Relaxed structures: P63/mmc Ti2GaN(0001) on I4122 CdAs2(100)

9 cells of Ti2GaN(0001) on 2 of CdAs2(100), with [11-20] along [01-1]; the film is strained by +4.7% and +2.8% in the plane and −2.1% along its normal. The learned potential PET-MAD placed the film on the substrate, for up to three pairs of terminations. DFT then relaxed up to 6 Å on each side of the interface, with the rest of the substrate held and the rest of the film rigid, and the same atoms of each slab alone.

The interface (48 As, 24 Cd, 18 Ga, 18 N and 36 Ti atoms), relaxed in r2SCAN+rVV10:
144
Lattice="4.7008 7.9968 0 -4.7008 7.9968 0 0 0 48" pbc="T T F"
Cd 0.081 0.507 6.586
Cd 0.081 8.504 6.586
As -2.71 10.205 6.675
As 1.991 10.205 6.675
As 0.592 3.607 8.113
As 0.592 11.603 8.113
As -1.85 8.545 8.286
As 2.851 8.545 8.286
As -0.537 2.097 9.682
As -0.538 10.094 9.682
Cd 2.3 4.062 10.1
Cd 2.3 12.059 10.1
Cd -3.612 8.087 10.364
Cd 1.089 8.087 10.364
As -0.594 5.995 10.725
As -0.594 13.991 10.725
As 0.588 4.482 12.223
As -1.763 7.513 12.223
As 2.938 7.513 12.223
As 0.588 12.479 12.223
As -2.938 5.998 13.738
As 1.763 5.998 13.738
Cd 0 0 14.222
Cd -1.175 3.998 14.222
Cd 0 7.997 14.222
Cd -1.175 11.995 14.222
As -2.938 9.996 14.706
As 1.763 9.996 14.706
As 0.588 3.514 16.221
As -1.763 8.481 16.221
As 2.938 8.481 16.221
As 0.588 11.511 16.221
As -0.588 1.999 17.737
As -0.588 9.996 17.737
Cd -2.35 3.998 18.221
Cd 2.35 3.998 18.221
Cd -3.526 7.997 18.221
Cd 1.175 7.997 18.221
As -0.588 5.998 18.705
As -0.588 13.994 18.705
As 0.588 4.482 20.22
As -1.763 7.513 20.22
As 2.938 7.513 20.22
As 0.588 12.479 20.22
As -2.938 5.998 21.735
As 1.763 5.998 21.735
Cd 0 0 22.219
Cd -1.175 3.998 22.219
Cd 0 7.997 22.219
Cd -1.175 11.995 22.219
As -2.938 9.996 22.703
As 1.763 9.996 22.703
As 0.588 3.514 24.218
As -1.763 8.481 24.218
As 2.938 8.481 24.218
As 0.588 11.511 24.218
As -0.572 2.051 25.694
As -0.561 9.987 25.719
Cd -0.7 5.929 25.883
As 1.835 12.313 26.139
Cd -3.544 8.091 26.182
Cd -2.294 12.067 26.193
Cd 1.253 7.776 26.305
As -0.146 13.778 26.433
Cd 1.229 10.8 28.336
Cd -0.197 2.742 28.352
As 1.535 5.008 28.659
As -1.669 5.409 28.729
As 2.892 8.301 28.667
As -3.01 8.496 28.744
As -0.249 8.382 28.755
As -0.147 13.461 28.818
Ti -0.156 4.601 30.631
Ti 1.398 7.286 30.602
Ti 1.44 12.631 30.629
Ti -0.122 15.332 30.572
Ti -1.681 7.292 30.653
Ti 2.969 9.939 30.675
Ti -3.28 10.011 30.712
Ti -1.692 12.619 30.683
Ti -0.155 9.95 30.756
N -0.133 1.098 31.748
N -3.274 6.416 31.733
N -0.142 6.389 31.744
N 2.996 6.407 31.715
N -1.713 3.748 31.769
N 1.423 3.77 31.804
N -1.714 9.08 31.799
N 1.411 9.069 31.77
N -0.126 11.762 31.794
Ti -0.149 2.865 32.885
Ti -1.71 5.523 32.879
Ti 1.422 5.54 32.871
Ti -3.28 8.182 32.873
Ti -0.135 8.164 32.887
Ti 2.993 8.178 32.856
Ti -1.707 10.873 32.892
Ti 1.426 10.866 32.883
Ti -0.133 13.542 32.863
Ga -0.142 4.648 34.986
Ga -1.709 7.313 34.986
Ga 1.425 7.313 34.986
Ga -3.276 9.979 34.986
Ga -0.142 9.979 34.986
Ga 2.992 9.979 34.986
Ga -1.709 12.645 34.986
Ga 1.425 12.645 34.986
Ga -0.142 15.31 34.986
Ti -0.141 2.864 37.093
Ti -1.708 5.53 37.093
Ti 1.426 5.53 37.093
Ti -3.275 8.196 37.093
Ti -0.141 8.196 37.093
Ti 2.993 8.196 37.093
Ti -1.708 10.861 37.093
Ti 1.426 10.861 37.093
Ti -0.141 13.527 37.093
N -0.14 1.086 38.2
N -1.707 3.752 38.2
N 1.427 3.752 38.2
N -3.273 6.418 38.2
N -0.14 6.418 38.2
N 2.994 6.418 38.2
N -1.707 9.083 38.2
N 1.427 9.083 38.2
N -0.14 11.749 38.2
Ti -0.137 4.641 39.311
Ti -1.704 7.307 39.311
Ti 1.43 7.307 39.311
Ti -3.271 9.973 39.311
Ti -0.137 9.973 39.311
Ti 2.997 9.973 39.311
Ti -1.704 12.638 39.311
Ti 1.43 12.638 39.311
Ti -0.137 15.304 39.311
Ga -0.131 2.856 41.435
Ga -1.698 5.522 41.435
Ga 1.436 5.522 41.435
Ga -3.265 8.188 41.435
Ga -0.131 8.188 41.435
Ga 3.003 8.188 41.435
Ga -1.698 10.853 41.435
Ga 1.436 10.853 41.435
Ga -0.131 13.519 41.435

The strained slab of P63/mmc Ti2GaN(0001) alone (18 Ga, 18 N and 36 Ti atoms), relaxed in r2SCAN+rVV10:
72
Lattice="4.7008 7.9968 0 -4.7008 7.9968 0 0 0 24" pbc="T T F"
Ti -0.13 4.649 6.605
Ti -1.696 7.315 6.605
Ti 1.437 7.315 6.605
Ti -3.263 9.981 6.605
Ti -0.13 9.981 6.605
Ti 3.004 9.981 6.605
Ti -1.696 12.646 6.605
Ti 1.438 12.646 6.605
Ti -0.13 15.312 6.605
N -0.129 1.096 7.679
N -1.696 3.762 7.679
N 1.438 3.762 7.679
N -3.263 6.427 7.679
N -0.129 6.427 7.679
N 3.005 6.427 7.679
N -1.696 9.093 7.679
N 1.438 9.093 7.679
N -0.129 11.758 7.679
Ti -0.129 2.873 8.798
Ti -1.696 5.539 8.798
Ti 1.438 5.539 8.798
Ti -3.263 8.205 8.798
Ti -0.129 8.205 8.798
Ti 3.005 8.205 8.798
Ti -1.696 10.87 8.798
Ti 1.438 10.87 8.798
Ti -0.129 13.536 8.798
Ga -0.129 4.655 10.92
Ga -1.696 7.321 10.92
Ga 1.438 7.321 10.92
Ga -3.263 9.986 10.92
Ga -0.129 9.986 10.92
Ga 3.005 9.986 10.92
Ga -1.696 12.652 10.92
Ga 1.438 12.652 10.92
Ga -0.129 15.317 10.92
Ti -0.128 2.872 13.026
Ti -1.696 5.537 13.026
Ti 1.438 5.537 13.026
Ti -3.262 8.203 13.026
Ti -0.129 8.203 13.026
Ti 3.005 8.203 13.026
Ti -1.696 10.868 13.026
Ti 1.438 10.868 13.026
Ti -0.128 13.534 13.026
N -0.127 1.093 14.134
N -1.694 3.759 14.134
N 1.44 3.759 14.134
N -3.261 6.425 14.134
N -0.127 6.425 14.134
N 3.007 6.425 14.134
N -1.694 9.09 14.134
N 1.44 9.09 14.134
N -0.127 11.756 14.134
Ti -0.124 4.649 15.245
Ti -1.691 7.314 15.245
Ti 1.443 7.314 15.245
Ti -3.258 9.98 15.245
Ti -0.124 9.98 15.245
Ti 3.01 9.98 15.245
Ti -1.691 12.645 15.245
Ti 1.443 12.645 15.245
Ti -0.124 15.311 15.245
Ga -0.118 2.863 17.369
Ga -1.685 5.529 17.369
Ga 1.449 5.529 17.369
Ga -3.252 8.195 17.369
Ga -0.118 8.195 17.369
Ga 3.016 8.195 17.369
Ga -1.685 10.86 17.369
Ga 1.449 10.86 17.369
Ga -0.118 13.526 17.369
